Relaxed structures: Li2SrO2

In Li2SrO2, a fraction x of the Sr atoms was replaced by Ba. Every composition used one cell of 10 atoms with 2 of these sites, and the atoms and the lattice relaxed.

Li4BaSrO4 (C2/m), unstable to distortion according to a learned potential, relaxed in LDA (SIESTA):
{"group": "C2/m", "cell": {"a": 12.918, "b": 3.51, "c": 6.234, "beta": 118.1}, "sites": [["Ba", "2a", 0, 0, 0], ["Li", "4i", 0.1981, 0.5, 0.3787], ["Li", "4i", 0.1992, 0, 0.8609], ["O", "4i", 0.1358, 0.5, 0.9479], ["O", "4i", 0.1367, 0, 0.4748], ["Sr", "2d", 0, 0.5, 0.5]]}

Li2BaO2 (P-3m1), relaxed in PBEsol (VASP):
{"group": "P-3m1", "cell": {"a": 3.644, "c": 5.877}, "sites": [["Ba", "1a", 0, 0, 0], ["Li", "2d", "1/3", "2/3", 0.4006], ["O", "2d", "1/3", "2/3", 0.722]]}
